Relaxed structures from a DFT study of the gas-phase oxidative addition Ir(C2H4)Cp + NH3 → IrH(C2H4)(NH2)Cp

They can include metastable forms and fragments. Learned potentials proposed many of the starting structures.

A free molecule (7 C, 12 H, 1 Ir and 1 N atoms, singlet), relaxed in ωB97X-D3(BJ):
21
pbc="F F F"
Ir 0.368 -0.03 0.032
C 1.048 -0.905 -1.791
H 2.006 -1.407 -1.637
H 1.015 -0.202 -2.63
C -0.129 -1.564 -1.36
H -1.081 -1.348 -1.856
H -0.043 -2.546 -0.889
C -0.084 2.112 0.137
H 0.586 2.874 -0.258
C -0.054 1.562 1.474
H 0.617 1.856 2.279
C -1.146 0.638 1.582
H -1.391 0.046 2.463
C -1.818 0.587 0.336
H -2.68 -0.037 0.102
C -1.152 1.489 -0.57
H -1.443 1.692 -1.6
H 1.909 0.276 -0.051
N 1.182 -1.663 1
H 1.851 -1.338 1.69
H 0.438 -2.091 1.547

The reactants' complex (7 C, 12 H, 1 Ir and 1 N atoms, singlet), relaxed in ωB97X-D3(BJ):
21
pbc="F F F"
Ir -0.02 0.087 -0.051
C -1.515 -0.309 -1.433
H -2.193 0.518 -1.702
H -2.071 -1.241 -1.27
C -0.203 -0.37 -2.067
H 0.068 0.415 -2.79
H 0.197 -1.347 -2.367
C 0.412 -1.772 0.907
H 0.219 -2.751 0.471
C 1.665 -1.05 0.854
H 2.561 -1.357 0.315
C 1.507 0.139 1.607
H 2.267 0.906 1.754
C 0.183 0.138 2.2
H -0.219 0.896 2.871
C -0.476 -1.049 1.792
H -1.481 -1.356 2.078
N -0.199 2.118 -0.704
H -0.073 2.775 0.058
H -1.119 2.279 -1.104
H 0.492 2.329 -1.418
